Relaxed surfaces of Ba2NF (R-3m)

Miller indices refer to the conventional cell with roughly a = 4.0 Å, c = 19.7 Å. A slab's termination, or an adsorbate's site, needn't be the most stable one. Unless it was free, the lattice is the bulk crystal's, which may come from another functional.

A (10-14) slab (12 Ba, 6 F and 6 N atoms), relaxed in r2SCAN+rVV10:
24
Lattice="3.9771 0 0 0 8.014 0 0 0 30.0729" pbc="T T F"
Ba 0 4.235 7.894
F 1.989 2.054 8.085
Ba 0 7.878 8.076
N 1.989 5.925 8.26
F 0 3.988 10.604
N 0 0.049 10.7
Ba 1.989 1.903 10.827
Ba 1.989 6.113 10.785
Ba 0 0.112 13.524
N 1.989 1.969 13.696
Ba 0 3.871 13.718
F 1.989 6.006 13.733
F 0 7.929 16.34
Ba 1.989 2.05 16.355
N 0 3.952 16.377
Ba 1.989 5.809 16.549
Ba 0 4.018 19.246
Ba 0 7.822 19.288
N 1.989 5.872 19.373
F 1.989 1.933 19.469
N 0 8.01 21.813
F 0 3.867 21.988
Ba 1.989 6.057 21.997
Ba 1.989 1.686 22.179

A (10-17) slab (28 Ba, 14 F and 14 N atoms), relaxed in r2SCAN+rVV10:
56
Lattice="7.9541 0 0 -1.9885 10.3789 0 0 0 31.0565" pbc="T T F"
F 0 5.792 8.167
Ba 1.922 4.048 8.612
Ba 6.033 4.042 8.608
N 0.002 2.349 9.303
Ba 2.002 0.551 9.428
N 3.979 2.211 9.371
Ba 5.958 0.556 9.476
F 1.997 8.995 10.168
F 5.961 8.983 10.203
Ba -0.002 6.88 10.537
Ba 3.978 6.926 10.734
N 1.978 5.047 11.069
N 5.974 5.039 11.067
Ba 0.004 3.226 11.719
Ba 3.974 3.215 11.693
F 1.964 1.079 12.096
F 5.987 1.125 12.175
Ba 1.966 9.565 12.892
Ba 5.985 9.559 12.904
N 3.973 7.668 13.25
N 0.003 7.732 13.457
Ba 1.966 5.889 13.736
Ba 5.988 5.885 13.737
F -0.004 3.888 14.53
F 3.982 3.899 14.552
Ba 5.966 1.842 15.132
Ba 1.989 1.852 15.103
N 4.026 0.003 15.516
N 5.916 10.376 15.541
Ba 3.977 8.537 15.924
Ba -0.001 8.527 15.954
F 1.992 6.491 16.527
F 5.961 6.48 16.505
Ba 0.023 4.49 17.321
Ba 3.954 4.493 17.319
N 1.985 2.647 17.6
N 5.969 2.711 17.807
Ba 0.022 0.813 18.164
Ba 3.957 0.82 18.153
F 3.956 9.254 18.882
F 0.024 9.3 18.96
Ba 1.985 7.153 19.337
Ba 5.968 7.164 19.363
N 0.01 5.332 19.987
N 3.969 5.34 19.989
Ba 5.965 3.453 20.322
Ba 1.991 3.499 20.52
F -0.009 1.384 20.888
F 3.982 1.395 20.853
Ba -0.013 9.828 21.628
Ba 3.984 9.823 21.58
N 5.964 8.168 21.685
N 1.987 8.03 21.753
Ba 0.066 6.331 22.445
Ba 3.91 6.337 22.448
F 1.989 4.587 22.889

A (1 0 -1 10) slab (14 Ba, 7 F and 7 N atoms), relaxed in r2SCAN+rVV10:
28
Lattice="3.9771 0 0 0 13.2266 0 0 0 27.5299" pbc="T T F"
Ba 0 7.05 8.081
N 1.989 5.491 8.942
F 0 11.917 8.955
Ba 0 3.774 9.413
Ba 1.989 10.331 9.526
N 0 8.364 10.275
F 1.989 2.076 10.489
Ba 0 0.087 11.176
Ba 1.989 6.777 11.229
F 0 4.744 11.924
N 1.989 11.437 11.93
Ba 0 9.789 12.669
Ba 1.989 3.015 13.125
N 0 1.268 13.765
F 1.989 7.881 13.765
Ba 1.989 12.748 14.405
Ba 0 5.974 14.861
N 1.989 4.325 15.6
F 0 11.019 15.606
Ba 1.989 8.985 16.3
Ba 0 2.449 16.353
F 1.989 0.461 17.041
N 0 7.399 17.255
Ba 1.989 5.432 18.004
Ba 0 11.989 18.117
F 0 3.846 18.574
N 1.989 10.272 18.588
Ba 0 8.712 19.449

A (0001) slab (8 Ba, 4 F and 4 N atoms), relaxed in r2SCAN+rVV10:
16
Lattice="3.9771 0 0 0 6.8885 0 0 0 28.9354" pbc="T T F"
F 0 0.014 8.376
Ba 1.989 5.812 9.623
Ba 0 2.274 9.696
N 1.989 1.174 11.045
N 0 4.587 11.344
Ba 1.989 3.472 12.712
Ba 0 6.876 12.661
F 1.989 5.835 14.375
F 0 2.202 14.56
Ba 0 4.565 16.224
Ba 1.989 1.16 16.274
N 1.989 3.449 17.591
N 0 6.863 17.891
Ba 1.989 5.763 19.24
Ba 0 2.225 19.312
F 1.989 1.134 20.56

A (10-14) slab (16 Ba, 8 F and 8 N atoms), relaxed in r2SCAN+rVV10 with the first 8 atoms held:
32
Lattice="3.9771 0 0 0 8.014 0 0 0 35.7182" pbc="T T F"
Ba 1.989 2.058 16.368
N 0 3.947 16.448
F 0 7.954 16.448
Ba 1.989 5.837 16.528
Ba 0 4.032 19.191
F 1.989 1.914 19.27
N 1.989 5.921 19.27
Ba 0 7.81 19.35
Ba 0 4.228 7.9
F 1.989 2.047 8.076
Ba 0 7.869 8.083
N 1.989 5.917 8.263
F 0 3.989 10.621
N 0 0.039 10.719
Ba 1.989 1.905 10.824
Ba 1.989 6.108 10.792
Ba 0 0.122 13.521
N 1.989 1.988 13.651
Ba 0 3.87 13.721
F 1.989 6.01 13.703
F 0 3.859 22.015
Ba 1.989 5.999 21.997
N 0 7.881 22.067
Ba 1.989 1.733 22.197
Ba 0 3.76 24.926
Ba 0 7.963 24.894
N 1.989 1.815 24.999
F 1.989 5.879 25.097
N 0 3.951 27.455
Ba 1.989 2 27.635
F 0 7.821 27.642
Ba 1.989 5.64 27.819
